Relaxed structures from a DFT study of one Pt atom on free-standing monolayer h-BN with a six-atom hole (one ring) whose 6 rim atoms each carry one H

They can include metastable forms and reference structures, such as a clean host or a free molecule. Learned potentials proposed many of the starting structures, and made any amorphous part.

A slab (B33H6N33Pt), relaxed in r2SCAN+rVV10:
73
Lattice="14.9964 0 0 -7.4982 12.9873 0 0 0 14" pbc="T T F"
H 0 1.936 5.86
N 6.252 0.722 6.039
N 8.743 0.723 6.024
N 11.238 0.728 6.019
H 13.496 0.868 6.024
B 7.497 1.445 6.035
B 9.986 1.447 6.029
B 12.458 1.462 6.047
N 7.497 2.888 6.045
N 9.988 2.889 6.045
N 1.247 9.378 6.041
N 3.743 9.374 6.036
N 6.251 9.375 6.048
B -0.001 10.1 6.039
B 2.495 10.099 6.03
B 4.99 10.097 6.032
H 7.498 11.264 6.043
N -2.49 11.543 6.045
N -0.001 11.543 6.029
N 2.488 11.543 6.016
N 4.941 11.514 6.014
H 5.811 12.016 6.023
B -1.246 12.265 6.037
B 1.245 12.265 6.022
B 3.737 12.262 6.013
N 3.758 0.728 6.059
H 1.499 0.867 6.067
B 5.009 1.447 6.054
B 2.537 1.461 6.083
N 2.522 2.886 6.111
N 5.007 2.889 6.061
N 12.473 2.886 6.09
B 3.765 3.615 6.092
B 6.253 3.611 6.058
B 8.742 3.611 6.051
B 11.23 3.615 6.077
N -1.257 5.062 6.139
N 1.256 5.062 6.145
N 3.754 5.055 6.102
N 6.25 5.052 6.067
N 8.745 5.052 6.066
N 11.241 5.055 6.096
B -2.504 5.777 6.105
B -0.001 5.776 6.126
B 2.502 5.777 6.108
B 5.001 5.774 6.079
B 7.497 5.772 6.067
B 9.994 5.774 6.079
N -2.501 7.217 6.079
N -0.001 7.216 6.08
N 2.499 7.217 6.074
N 4.999 7.215 6.067
N 7.497 7.214 6.069
N 9.996 7.215 6.076
B -3.748 7.936 6.071
B -1.25 7.937 6.07
B 1.249 7.937 6.065
B 3.747 7.935 6.058
B 6.247 7.931 6.061
B 8.748 7.931 6.071
N -3.745 9.374 6.061
N -1.249 9.378 6.051
N 8.744 9.375 6.068
B -4.992 10.097 6.069
B -2.497 10.099 6.052
B 7.497 10.068 6.053
N -4.943 11.514 6.077
H -5.812 12.017 6.096
B -3.739 12.262 6.059
N -0.001 2.904 6.157
B -1.285 3.623 6.236
B 1.282 3.623 6.248
Pt -0.004 2.941 8.14

A slab (B33H6N33Pt), relaxed in r2SCAN+rVV10:
73
Lattice="14.9964 0 0 -7.4982 12.9873 0 0 0 14" pbc="T T F"
H 13.496 0.867 5.743
N 11.239 0.735 5.835
B 12.463 1.468 5.793
H 0 1.95 5.799
N 12.487 2.893 5.81
N 0 2.955 5.819
B -1.252 3.622 5.825
N 8.743 0.729 5.889
B 7.496 1.451 5.92
B 9.987 1.454 5.861
N 2.506 2.889 5.927
N 7.497 2.894 5.93
N 9.992 2.895 5.867
B 1.25 3.62 5.882
B 8.744 3.616 5.916
B 11.239 3.62 5.854
N -1.254 5.064 5.864
N 1.253 5.062 5.904
N 11.243 5.059 5.893
B -2.501 5.781 5.896
B -0.001 5.779 5.893
B 2.499 5.778 5.949
N -2.498 7.22 5.939
N -0.001 7.221 5.917
B -1.25 7.942 5.934
B 1.246 7.941 5.942
N 1.244 9.383 5.937
B -0.003 10.106 5.933
N -0.001 11.549 5.925
N 2.489 11.55 5.913
B 1.244 12.272 5.903
B 3.737 12.272 5.895
N 3.753 0.732 6.015
N 6.25 0.728 5.951
H 1.494 0.863 5.98
B 2.529 1.463 5.975
B 5.005 1.451 5.973
N 5.001 2.893 5.96
B 3.754 3.615 5.951
B 6.25 3.615 5.962
N 3.749 5.055 5.965
N 6.249 5.056 6.001
N 8.747 5.056 5.958
B 4.997 5.772 6.014
B 7.5 5.775 6.02
B 9.996 5.78 5.954
N 2.497 7.219 5.972
N 9.999 7.219 6.021
B -3.745 7.939 6.007
B 3.741 7.937 6.035
N -1.248 9.383 5.95
N 3.731 9.377 6.038
B -2.496 10.104 6.005
B 2.488 10.106 5.959
N -2.489 11.548 6.007
N 4.941 11.522 5.963
H 5.818 12.013 6.001
B -1.248 12.271 5.956
N 4.992 7.212 6.073
N 7.503 7.214 6.108
B 8.756 7.942 6.131
N -3.737 9.375 6.059
B 4.956 10.119 6.128
B -3.739 12.266 6.074
B 6.246 7.903 6.197
B -4.983 10.095 6.18
N -4.933 11.515 6.199
N 6.236 9.382 6.259
N 8.764 9.374 6.26
H -5.804 12.012 6.264
H 7.513 11.287 6.447
B 7.528 10.091 6.488
Pt 6.346 9.459 8.257

A slab (B33H6N33Pt), relaxed in r2SCAN+rVV10:
73
Lattice="14.9964 0 0 -7.4982 12.9873 0 0 0 14" pbc="T T F"
H 5.823 12.018 5.864
N 3.752 0.725 6.009
N 6.249 0.72 6.033
H 1.493 0.86 5.99
B 5.004 1.443 6.023
B 7.495 1.442 6.048
B 2.528 1.457 6.006
H -0.002 1.944 6.044
N -0.002 2.948 6.029
N 2.506 2.883 6.021
N 5 2.885 6.03
N 7.496 2.885 6.036
N 9.991 2.89 6.036
N 12.487 2.888 6.033
B -1.252 3.617 6.024
B 1.25 3.614 6.024
B 3.754 3.609 6.03
B 6.249 3.605 6.033
B 8.743 3.608 6.029
B 11.238 3.613 6.027
N 3.75 5.048 6.041
N 6.248 5.046 6.037
N 8.747 5.048 6.019
N -1.254 5.058 6.013
N 1.253 5.056 6.023
N 11.245 5.052 6.012
B -2.501 5.774 6.009
B 0 5.774 6.019
B 2.5 5.772 6.038
B 7.498 5.764 6.027
B 9.996 5.769 6.011
N -2.498 7.213 6.003
N 0.001 7.215 6.022
N 7.501 7.204 6.028
N 9.999 7.209 6.004
B -3.746 7.931 6
B -1.248 7.935 6.012
B 1.25 7.935 6.043
B 8.75 7.923 6.015
N -3.743 9.369 5.995
N -1.247 9.377 6.014
N 8.747 9.367 6.011
B -4.99 10.091 5.999
B -2.496 10.097 6.004
B 0 10.099 6.038
B 7.502 10.057 6.048
H 7.497 11.253 6.036
N -4.944 11.508 5.996
N -2.491 11.54 6.006
N -0.002 11.541 6.045
H -5.814 12.01 6.008
B -3.741 12.259 6.002
B -1.248 12.263 6.027
N 8.742 0.722 6.075
N 11.235 0.74 6.097
H 13.496 0.863 6.06
B 9.983 1.452 6.07
B 12.462 1.465 6.067
B 4.999 5.767 6.051
N 2.498 7.211 6.052
N 4.998 7.206 6.076
B 3.746 7.929 6.085
B 6.251 7.916 6.064
N 1.249 9.377 6.056
N 3.742 9.366 6.126
N 6.26 9.357 6.087
B 2.496 10.097 6.108
N 2.486 11.542 6.126
B 1.243 12.264 6.083
B 5.002 10.062 6.233
N 4.983 11.533 6.154
B 3.718 12.285 6.235
Pt 4.943 11.503 8.136

A slab (B33H6N33Pt), relaxed in r2SCAN+rVV10:
73
Lattice="14.9964 0 0 -7.4982 12.9873 0 0 0 14" pbc="T T F"
H 5.659 11.939 5.65
H 1.51 0.867 6.294
N 4.957 11.538 6.272
B 2.535 1.462 6.427
B 3.709 12.28 6.426
N 3.758 0.729 6.528
N 8.739 0.722 6.516
N 11.224 0.724 6.521
B 5.007 1.448 6.541
B 7.496 1.446 6.545
B 9.984 1.449 6.541
N 0.008 2.946 6.539
N 2.516 2.89 6.468
N 5.008 2.891 6.527
B 1.255 3.613 6.513
B 3.76 3.614 6.517
N 3.759 5.057 6.546
B 2.495 10.1 6.542
B 5.001 10.097 6.481
N 2.486 11.543 6.51
B 1.237 12.269 6.538
N 6.251 0.723 6.558
H -0.009 1.934 6.59
N 7.503 2.889 6.564
N 10.001 2.884 6.629
B 6.256 3.61 6.556
B 8.754 3.607 6.611
N 8.754 5.049 6.64
N 1.26 5.059 6.562
N 6.256 5.054 6.575
B 0.004 5.767 6.624
B 2.506 5.776 6.564
B 5.006 5.773 6.565
B 7.506 5.769 6.618
N 0.005 7.214 6.632
N 2.507 7.221 6.588
N 5.006 7.218 6.571
N 7.504 7.215 6.641
B 1.252 7.935 6.602
B 3.754 7.938 6.581
B 6.255 7.929 6.597
N -1.245 9.377 6.646
N 1.252 9.379 6.582
N 3.756 9.386 6.559
N 6.255 9.385 6.595
B 0 10.1 6.601
N -2.491 11.543 6.619
N -0.002 11.543 6.576
B -3.74 12.267 6.615
B -1.249 12.266 6.582
B -1.241 3.597 6.687
B 11.265 3.585 6.698
N -1.247 5.048 6.678
N 11.258 5.034 6.69
B -2.491 5.765 6.696
B 10.01 5.76 6.673
N -2.494 7.21 6.694
N 10.006 7.206 6.691
B -3.74 7.931 6.704
B -1.245 7.933 6.662
B 8.758 7.925 6.693
N -3.742 9.373 6.709
B -4.987 10.102 6.742
B -2.495 10.1 6.662
N -4.945 11.52 6.71
H -5.81 12.035 6.728
N 12.512 2.846 6.79
N 8.747 9.373 6.763
B 7.5 10.057 6.791
B 12.462 1.398 6.899
H 7.478 11.254 6.997
Pt 13.765 0.021 7.5
H -0.453 1.043 8.35

A slab (B33H6N33Pt), relaxed in r2SCAN+rVV10:
73
Lattice="14.9964 0 0 -7.4982 12.9873 0 0 0 14" pbc="T T F"
H 0.02 2.127 5.646
N 0.022 2.939 6.265
H 7.501 11.26 6.296
B 1.288 3.649 6.421
B 7.503 10.075 6.423
N 2.519 2.919 6.517
B -1.248 3.621 6.471
B 3.768 3.63 6.536
N 1.261 5.077 6.504
N 3.76 5.071 6.51
B 0.007 5.79 6.535
B 2.514 5.795 6.531
B 5.009 5.787 6.538
B 7.503 5.778 6.549
N 5.005 7.226 6.549
N 7.504 7.218 6.521
N 10.004 7.218 6.541
B 6.255 7.94 6.533
B 8.754 7.937 6.512
N 6.257 9.382 6.518
N 8.749 9.378 6.465
B -4.99 10.108 6.513
N -4.945 11.521 6.542
N 5.002 2.898 6.625
N 7.5 2.895 6.633
N 10 2.895 6.631
N 12.504 2.892 6.581
B 6.251 3.616 6.605
B 8.747 3.616 6.611
B 11.244 3.62 6.587
N -1.242 5.055 6.551
N 6.254 5.059 6.557
N 8.753 5.056 6.568
N 11.253 5.057 6.563
B -2.495 5.781 6.574
B 10 5.779 6.558
N -2.493 7.219 6.583
N 0.004 7.227 6.576
N 2.505 7.232 6.568
B -3.743 7.943 6.56
B -1.247 7.949 6.596
B 3.755 7.949 6.572
B 1.254 7.951 6.594
N -3.741 9.38 6.56
N -1.247 9.389 6.628
N 1.251 9.391 6.637
N 3.75 9.387 6.608
B -2.5 10.114 6.622
B 5.001 10.106 6.603
H -5.813 12.042 6.596
N 6.235 0.734 6.685
N 8.742 0.733 6.682
N 11.248 0.739 6.746
B 4.976 1.453 6.695
B 7.487 1.452 6.666
B 9.989 1.454 6.681
B 0 10.113 6.655
B 2.502 10.111 6.651
N 4.956 11.523 6.694
N -2.497 11.557 6.676
N -0.001 11.555 6.687
N 2.496 11.555 6.697
H 5.835 12.015 6.711
B -3.757 12.278 6.688
B -1.254 12.276 6.692
B 1.247 12.275 6.694
B 3.75 12.269 6.726
N 3.713 0.743 6.789
B 12.463 1.477 6.77
B 2.485 1.51 6.897
H 13.513 0.895 6.966
Pt 0.641 1.072 7.499
H -6.361 12.877 8.354

A slab (B33H6N33Pt), relaxed in r2SCAN+rVV10:
73
Lattice="14.9964 0 0 -7.4982 12.9873 0 0 0 14" pbc="T T F"
H 0.034 2.603 5.7
H -6.5 12.399 6.332
Pt 0.567 0.855 6.638
H 13.469 0.876 6.64
N 0.02 3.053 6.63
B 12.451 1.496 6.909
B 1.291 3.705 6.948
B 2.452 1.466 6.97
N 2.509 2.94 6.972
N 12.496 2.929 6.965
B -1.258 3.68 6.953
N 11.255 0.755 7.141
B 9.99 1.47 7.218
N 4.99 2.908 7.234
N 9.999 2.914 7.229
B 3.755 3.644 7.177
B 11.242 3.644 7.186
N 1.265 5.104 7.247
N 3.685 0.739 7.262
N 6.225 0.747 7.32
N 8.742 0.749 7.286
B 4.958 1.459 7.265
B 7.481 1.465 7.301
N 7.494 2.909 7.31
B 6.242 3.628 7.316
B 8.744 3.632 7.323
N -1.248 5.084 7.258
N 3.757 5.084 7.311
N 11.25 5.076 7.344
B 0.007 5.812 7.314
B 1.25 12.291 7.338
B 3.762 12.288 7.317
N 6.251 5.072 7.401
N 8.75 5.071 7.425
B -2.499 5.803 7.382
B 2.517 5.816 7.353
B 5.005 5.8 7.417
N 0.006 7.245 7.439
N 0 11.573 7.39
N 2.504 11.576 7.367
B -1.259 12.29 7.39
B 7.5 5.792 7.487
B 9.999 5.795 7.464
N -2.492 7.235 7.512
N 5.006 7.239 7.523
N 2.509 7.25 7.462
B -1.245 7.966 7.498
B 1.258 7.97 7.463
B 3.759 7.968 7.517
N -1.245 9.406 7.52
N 1.256 9.411 7.467
N 3.756 9.408 7.538
B 0.003 10.131 7.457
B 2.509 10.132 7.458
N 4.967 11.547 7.476
N -2.499 11.572 7.498
H 5.848 12.039 7.483
N 7.505 7.23 7.628
N 10.005 7.229 7.611
B -3.741 7.956 7.616
B 6.255 7.954 7.635
B -2.498 10.129 7.584
B 5.009 10.128 7.605
B -3.762 12.29 7.559
B 8.757 7.95 7.714
N -3.736 9.391 7.704
N 6.257 9.394 7.756
N 8.757 9.384 7.907
B -4.976 10.119 7.877
N -4.907 11.537 7.942
B 7.5 10.069 7.999
H -5.778 12.051 7.969
H 7.478 11.223 8.3

A slab (B33H6N33Pt), relaxed in r2SCAN+rVV10:
73
Lattice="14.9964 0 0 -7.4982 12.9873 0 0 0 14" pbc="T T F"
H 7.478 11.226 5.705
B 7.499 10.073 6.006
H -5.779 12.054 6.04
N 8.755 9.387 6.098
B -4.978 10.122 6.128
N -4.908 11.54 6.064
N 6.256 9.397 6.247
B 8.755 7.953 6.29
N -3.737 9.394 6.301
N 7.503 7.234 6.376
N 10.004 7.232 6.392
B -3.743 7.959 6.387
B 6.253 7.957 6.368
B -2.499 10.132 6.42
B 5.008 10.131 6.397
B -3.763 12.293 6.445
B 7.499 5.796 6.515
B 9.998 5.798 6.538
N -2.494 7.239 6.489
N 5.004 7.242 6.479
N 2.507 7.253 6.539
B -1.247 7.969 6.504
B 1.256 7.973 6.539
B 3.758 7.971 6.485
N -1.246 9.41 6.483
N 1.254 9.414 6.536
N 3.755 9.411 6.464
B 0.001 10.134 6.546
B 2.507 10.136 6.544
N -2.5 11.575 6.506
N 4.965 11.551 6.523
H 5.846 12.043 6.515
N 6.249 5.075 6.601
N 8.749 5.074 6.578
B -2.5 5.805 6.616
B 2.515 5.819 6.646
B 5.004 5.803 6.585
N 0.004 7.248 6.561
N -0.002 11.576 6.613
N 2.503 11.579 6.634
B -1.26 12.293 6.613
N 3.684 0.742 6.741
N 6.224 0.75 6.682
N 8.741 0.753 6.715
B 4.957 1.462 6.737
B 7.48 1.468 6.701
N 7.493 2.913 6.691
B 6.241 3.632 6.685
B 8.742 3.635 6.678
N -1.249 5.086 6.739
N 3.755 5.088 6.689
N 11.249 5.079 6.656
B 0.006 5.815 6.684
B 1.248 12.295 6.664
B 3.761 12.292 6.683
B 9.989 1.474 6.783
N 4.989 2.911 6.767
N 9.997 2.917 6.771
B 3.754 3.647 6.823
B 11.24 3.647 6.812
N 1.264 5.107 6.75
N 11.254 0.758 6.858
B 2.452 1.47 7.034
N 2.508 2.943 7.028
N 12.495 2.932 7.031
B -1.259 3.683 7.043
B 1.29 3.707 7.049
B 12.45 1.499 7.085
H 13.471 0.88 7.344
Pt 0.569 0.856 7.369
N 0.019 3.056 7.365
H -6.494 12.403 7.681
H 0.032 2.604 8.295
